Relaxed crystal structures

BaLaMnF7 (I4mm), relaxed in r2SCAN+U:
{"group": "I4mm", "cell": {"a": 4.197, "c": 17.238}, "sites": [["Ba", "2a", 0, 0, 0], ["La", "2a", 0, 0, 0.3099], ["Mn", "2a", 0, 0, 0.65], ["F", "2a", 0, 0, 0.1743], ["F", "4b", 0, 0.5, 0.0855], ["F", "4b", 0, 0.5, 0.249], ["F", "4b", 0, 0.5, 0.4011]]}

BaLaMnF7 (P21/c), relaxed in r2SCAN+U:
{"group": "P2_1/c", "cell": {"a": 5.467, "b": 12.677, "c": 8.397, "beta": 89.91}, "sites": [["Ba", "4e", 0.2455, 0.4427, 0.1782], ["La", "4e", 0.763, 0.2778, 0.4385], ["Mn", "4e", 0.2774, 0.123, 0.2067], ["F", "4e", 0.4988, 0.2669, 0.1983], ["F", "4e", -0.0114, 0.2592, 0.1873], ["F", "4e", 0.5097, 0.1166, 0.4207], ["F", "4e", 0.0154, 0.1147, 0.4043], ["F", "4e", 0.637, 0.0831, 0.1037], ["F", "4e", 0.1778, 0.1455, 0.9649], ["F", "4e", 0.2384, 0.9535, 0.2184]]}

BaLaMnF7 (P21), relaxed in r2SCAN+U:
{"group": "P2_1", "cell": {"a": 4.205, "b": 5.942, "c": 12.061, "beta": 102.24}, "sites": [["Ba", "2a", 0.633, 0.454, 0.2221], ["La", "2a", 0.2508, 0.9429, 0.4264], ["Mn", "2a", 0.0612, 0.005, 0.1004], ["F", "2a", 0.1598, 0.1743, 0.2583], ["F", "2a", 0.1337, 0.7427, 0.2224], ["F", "2a", 0.0358, 0.3647, 0.0589], ["F", "2a", 0.5637, 0.0301, 0.1045], ["F", "2a", 0.7551, 0.1967, 0.4031], ["F", "2a", 0.7477, 0.7442, 0.3994], ["F", "2a", 0.291, 0.4973, 0.4189]]}

BaLaMnF7 (P-1), relaxed in r2SCAN+U:
{"group": "P-1", "cell": {"a": 5.667, "b": 5.744, "c": 9.716, "alpha": 90.78, "beta": 87.55, "gamma": 89.46}, "sites": [["Ba", "2i", 0.1581, 0.7451, 0.3614], ["La", "2i", 0.2439, 0.2516, 0.0278], ["Mn", "2i", 0.6541, 0.2096, 0.2786], ["F", "2i", 1.0551, 0.5958, 0.1183], ["F", "2i", 0.6031, 0.4275, 0.1093], ["F", "2i", 0.4641, 0.9278, 0.138], ["F", "2i", 0.9184, 0.0479, 0.1373], ["F", "2i", 0.7879, 0.4641, 0.4015], ["F", "2i", 0.2863, 0.2755, 0.2885], ["F", "2i", 0.7593, 0.9796, 0.4209]]}

BaLaMnF7 (Pna21), relaxed in r2SCAN+U:
{"group": "Pna2_1", "cell": {"a": 8.4, "b": 12.713, "c": 5.436}, "sites": [["Ba", "4a", 0.1778, 0.4423, 0.2455], ["La", "4a", 0.4377, 0.2776, 0.7579], ["Mn", "4a", 0.2055, 0.123, 0.2722], ["F", "4a", 0.196, 0.2656, 0.4956], ["F", "4a", 0.1865, 0.2599, 0.9845], ["F", "4a", 0.4192, 0.1169, 0.5058], ["F", "4a", 0.4032, 0.114, 0.0106], ["F", "4a", 0.1018, 0.0823, 0.6345], ["F", "4a", 0.9628, 0.1494, 0.1812], ["F", "4a", 0.2194, 0.9533, 0.2403]]}

BaLaMnF7 (P21/c), relaxed in r2SCAN+U:
{"group": "P2_1/c", "cell": {"a": 5.641, "b": 12.253, "c": 8.591, "beta": 90.43}, "sites": [["La", "4e", 0.2344, 0.4369, 0.1651], ["Ba", "4e", 0.7559, 0.2858, 0.4409], ["Mn", "4e", 0.2885, 0.1269, 0.1922], ["F", "4e", 0.4979, 0.2805, 0.1841], ["F", "4e", 0.0318, 0.2537, 0.1905], ["F", "4e", 0.4543, 0.0919, 0.4177], ["F", "4e", -0.0333, 0.0976, 0.4435], ["F", "4e", 0.6381, 0.0659, 0.1467], ["F", "4e", 0.2529, 0.1441, 0.9453], ["F", "4e", 0.145, 0.9706, 0.2092]]}

BaCaLaF7 (P21/c), no spin, relaxed in r2SCAN+U:
{"group": "P2_1/c", "cell": {"a": 5.636, "b": 12.614, "c": 8.585, "beta": 89.16}, "sites": [["La", "4e", 0.2336, 0.4354, 0.169], ["Ba", "4e", 0.7526, 0.2781, 0.4383], ["Ca", "4e", 0.2755, 0.1237, 0.2021], ["F", "4e", 0.4906, 0.2799, 0.1849], ["F", "4e", 0.021, 0.2624, 0.1811], ["F", "4e", 0.4817, 0.0913, 0.4283], ["F", "4e", 0.0002, 0.0958, 0.4227], ["F", "4e", 0.6635, 0.0695, 0.1485], ["F", "4e", 0.2508, 0.1425, 0.9378], ["F", "4e", 0.1608, 0.9551, 0.2146]]}

BaCaLaF7 (P21/c), no spin, relaxed in r2SCAN+U:
{"group": "P2_1/c", "cell": {"a": 5.511, "b": 12.783, "c": 8.532, "beta": 89.65}, "sites": [["Ba", "4e", 0.2472, 0.4389, 0.1712], ["La", "4e", 0.7655, 0.2752, 0.4311], ["Ca", "4e", 0.2755, 0.1203, 0.1963], ["F", "4e", 0.511, 0.2667, 0.188], ["F", "4e", -0.0108, 0.2554, 0.1792], ["F", "4e", 0.5122, 0.1153, 0.4172], ["F", "4e", 0.007, 0.1124, 0.4079], ["F", "4e", 0.6653, 0.0808, 0.0992], ["F", "4e", 0.1899, 0.1559, 0.9433], ["F", "4e", 0.2344, 0.9442, 0.22]]}

BaLaMnF7 (P212121), relaxed in r2SCAN+U:
{"group": "P2_12_12_1", "cell": {"a": 5.545, "b": 12.351, "c": 8.557}, "sites": [["La", "4a", 0.2356, 0.1869, 0.1703], ["Ba", "4a", 0.7545, 0.033, 0.4455], ["Mn", "4a", 0.2746, 0.8757, 0.206], ["F", "4a", 0.4859, 0.0268, 0.1927], ["F", "4a", 0.0241, 0.008, 0.1901], ["F", "4a", 0.4905, 0.8433, 0.4297], ["F", "4a", 1.0101, 0.8488, 0.4231], ["F", "4a", 0.6357, 0.8177, 0.1498], ["F", "4a", 0.246, 0.8893, 0.953], ["F", "4a", 0.1689, 0.7127, 0.2174]]}

BaLaMnF7 (P-1), relaxed in r2SCAN+U:
{"group": "P-1", "cell": {"a": 5.869, "b": 7.448, "c": 8.528, "alpha": 63.96, "beta": 92, "gamma": 69}, "sites": [["La", "2i", 0.1317, 0.1579, 0.6052], ["Ba", "2i", 0.4432, 0.5633, 0.2173], ["Mn", "2i", 0.1804, 0.2329, 0.096], ["F", "2i", 0.2018, 0.5479, -0.0367], ["F", "2i", 0.2461, 0.4782, 0.5136], ["F", "2i", 0.2999, 0.2164, 0.3443], ["F", "2i", 0.8176, 0.1828, 0.394], ["F", "2i", 0.5724, 0.118, 0.1155], ["F", "2i", 0.093, 0.2868, 0.8316], ["F", "2i", 0.1827, 0.9253, 0.2365]]}

BaLaMnF7 (P212121), relaxed in r2SCAN+U:
{"group": "P2_12_12_1", "cell": {"a": 5.631, "b": 11.833, "c": 9.106}, "sites": [["Mn", "4a", 0.2671, 0.2243, 0.1587], ["Ba", "4a", 0.7502, 0.1104, 0.4446], ["La", "4a", 0.2342, 0.9253, 0.265], ["F", "4a", 0.4917, 0.0762, 0.2024], ["F", "4a", 0.0166, 0.0881, 0.2032], ["F", "4a", 0.377, 0.7938, 0.4462], ["F", "4a", -0.1654, 0.9006, 0.3664], ["F", "4a", 0.5123, 0.7896, 0.1631], ["F", "4a", 0.2404, 0.9519, 0.9842], ["F", "4a", -0.0025, 0.7816, 0.1521]]}

BaLaMnF7 (Pc), relaxed in r2SCAN+U:
{"group": "Pc", "cell": {"a": 5.572, "b": 12.458, "c": 8.412, "beta": 89.45}, "sites": [["Ba", "2a", 0.2455, 0.1888, 0.1782], ["La", "2a", 0.7647, 0.0309, 0.4504], ["Mn", "2a", 0.276, 0.8762, 0.2164], ["F", "2a", 0.5122, 0.0157, 0.202], ["F", "2a", 0.9902, 0.0034, 0.198], ["F", "2a", 0.5102, 0.8622, 0.4213], ["F", "2a", -0.0097, 0.8606, 0.4156], ["F", "2a", 0.6454, 0.8235, 0.128], ["F", "2a", 0.1978, 0.9042, 0.9715], ["F", "2a", 0.1921, 0.713, 0.2365], ["La", "2a", 0.768, 0.3128, 0.826], ["Ba", "2a", 0.2473, 0.4748, 0.56], ["Mn", "2a", 0.7251, 0.6285, 0.7976], ["F", "2a", 0.5239, 0.4714, 0.8059], ["F", "2a", 0.9726, 0.4911, 0.8139], ["F", "2a", 0.5248, 0.6545, 0.5655], ["F", "2a", -0.0234, 0.6521, 0.5803], ["F", "2a", 0.3768, 0.6716, 0.8715], ["F", "2a", 0.7917, 0.619, 0.0509], ["F", "2a", 0.783, 0.8025, 0.8022]]}

BaLaMnF7 (P21/c), relaxed in r2SCAN+U:
{"group": "P2_1/n", "cell": {"a": 5.587, "b": 8.484, "c": 12.412, "beta": 90.02}, "sites": [["La", "4e", 0.2653, 0.1708, 0.4363], ["Ba", "4e", 0.7418, 0.4475, 0.284], ["Mn", "4e", 0.2716, 0.2063, 0.1254], ["F", "4e", 0.4841, 0.1885, 0.2687], ["F", "4e", 0.0246, 0.1974, 0.2654], ["F", "4e", 0.4689, 0.4311, 0.0962], ["F", "4e", 0.9875, 0.4241, 0.0971], ["F", "4e", 0.6328, 0.1482, 0.0648], ["F", "4e", 0.2296, 0.9549, 0.1385], ["F", "4e", 0.1699, 0.2179, 0.9641]]}

BaLaMnF7 (Pna21), relaxed in r2SCAN+U:
{"group": "Pna2_1", "cell": {"a": 8.535, "b": 12.431, "c": 5.513}, "sites": [["La", "4a", 0.1701, 0.4367, 0.2344], ["Ba", "4a", 0.4454, 0.2839, 0.7293], ["Mn", "4a", 0.2057, 0.1254, 0.2474], ["F", "4a", 0.1914, 0.2693, 0.4608], ["F", "4a", 0.1911, 0.2646, 0], ["F", "4a", 0.4287, 0.0937, 0.4624], ["F", "4a", 0.4246, 0.0982, 0.9801], ["F", "4a", 0.1481, 0.0665, 0.6151], ["F", "4a", 0.9533, 0.1388, 0.2116], ["F", "4a", 0.219, 0.9636, 0.1488]]}

BaLaMgF7 (P21/c), no spin, relaxed in r2SCAN+U:
{"group": "P2_1/c", "cell": {"a": 5.515, "b": 12.811, "c": 8.123, "beta": 90.97}, "sites": [["Ba", "4e", 0.2329, 0.4451, 0.1821], ["La", "4e", 0.7513, 0.2778, 0.4326], ["Mg", "4e", 0.2998, 0.1144, 0.2105], ["F", "4e", 0.4455, 0.2605, 0.2076], ["F", "4e", -0.0583, 0.2831, 0.1762], ["F", "4e", 0.5146, 0.1124, 0.424], ["F", "4e", 0.0297, 0.1216, 0.3726], ["F", "4e", 0.6181, 0.0874, 0.1027], ["F", "4e", 0.1423, 0.1343, 0.9906], ["F", "4e", 0.2685, 0.959, 0.2235]]}

BaLaMgF7 (P-1), no spin, relaxed in r2SCAN+U:
{"group": "P-1", "cell": {"a": 5.849, "b": 7.331, "c": 8.437, "alpha": 63.01, "beta": 92.7, "gamma": 69.45}, "sites": [["La", "2i", 0.1311, 0.1563, 0.6052], ["Ba", "2i", 0.431, 0.5826, 0.2078], ["Mg", "2i", 0.1754, 0.2471, 0.0912], ["F", "2i", 0.188, 0.5527, -0.0407], ["F", "2i", 0.2496, 0.4775, 0.5121], ["F", "2i", 0.2705, 0.232, 0.3296], ["F", "2i", 0.7944, 0.1835, 0.4044], ["F", "2i", 0.5435, 0.1181, 0.12], ["F", "2i", 0.1029, 0.2798, 0.8426], ["F", "2i", 0.1518, 0.9588, 0.2146]]}

BaLaMnF7 (P21/c), relaxed in HSE06:
{"group": "P2_1/c", "cell": {"a": 5.591, "b": 12.737, "c": 8.355, "beta": 90.63}, "sites": [["Ba", "4e", 0.2419, 0.4436, 0.1811], ["La", "4e", 0.7651, 0.2768, 0.436], ["Mn", "4e", 0.2838, 0.1203, 0.2092], ["F", "4e", 0.4784, 0.2675, 0.2112], ["F", "4e", 0.9699, 0.2673, 0.1853], ["F", "4e", 0.5182, 0.1149, 0.4271], ["F", "4e", 0.022, 0.1155, 0.3978], ["F", "4e", 0.6302, 0.0882, 0.104], ["F", "4e", 0.1541, 0.1393, 0.9734], ["F", "4e", 0.2477, 0.954, 0.2183]]}

BaLaMnF7 (P21/c), relaxed in HSE06:
{"group": "P2_1/c", "cell": {"a": 5.75, "b": 12.23, "c": 8.593, "beta": 90.74}, "sites": [["La", "4e", 0.2296, 0.4354, 0.1641], ["Ba", "4e", 0.7546, 0.288, 0.442], ["Mn", "4e", 0.292, 0.1268, 0.1893], ["F", "4e", 0.4996, 0.2826, 0.1842], ["F", "4e", 0.0344, 0.2516, 0.1926], ["F", "4e", 0.4316, 0.0917, 0.4171], ["F", "4e", 0.942, 0.0971, 0.4552], ["F", "4e", 0.6348, 0.0659, 0.1519], ["F", "4e", 0.2599, 0.1441, 0.945], ["F", "4e", 0.13, 0.9743, 0.2027]]}

BaLaMnF7 (P-1), relaxed in r2SCAN+U:
{"group": "P-1", "cell": {"a": 5.657, "b": 8.393, "c": 12.549, "alpha": 89.76, "beta": 89.5, "gamma": 89.88}, "sites": [["Ba", "2i", 0.2326, 0.4431, 0.2812], ["Ba", "2i", 0.2599, 0.323, 0.9366], ["La", "2i", 0.2416, 0.8319, 0.5631], ["La", "2i", 0.2571, 0.9452, 0.2252], ["Mn", "2i", 0.2137, 0.7923, 0.8917], ["Mn", "2i", 0.2864, 0.3191, 0.6185], ["F", "2i", 0.0057, 0.5799, 0.8954], ["F", "2i", 0.024, 0.2762, 0.7412], ["F", "2i", 0.0462, 0.8333, 0.7371], ["F", "2i", 0.0709, 0.9531, 0.4043], ["F", "2i", 0.1268, 0.3027, 0.4714], ["F", "2i", 0.1344, 0.1034, 0.0802], ["F", "2i", 0.2313, 0.7756, 0.0621], ["F", "2i", 0.2495, 0.5608, 0.6555], ["F", "2i", 0.3668, 0.0161, 0.8651], ["F", "2i", 0.3669, 0.6299, 0.4444], ["F", "2i", 0.4413, 0.0895, 0.5881], ["F", "2i", 0.4546, 0.1721, 0.3005], ["F", "2i", 0.4846, 0.6182, 0.8916], ["F", "2i", 0.4899, 0.7035, 0.2427]]}
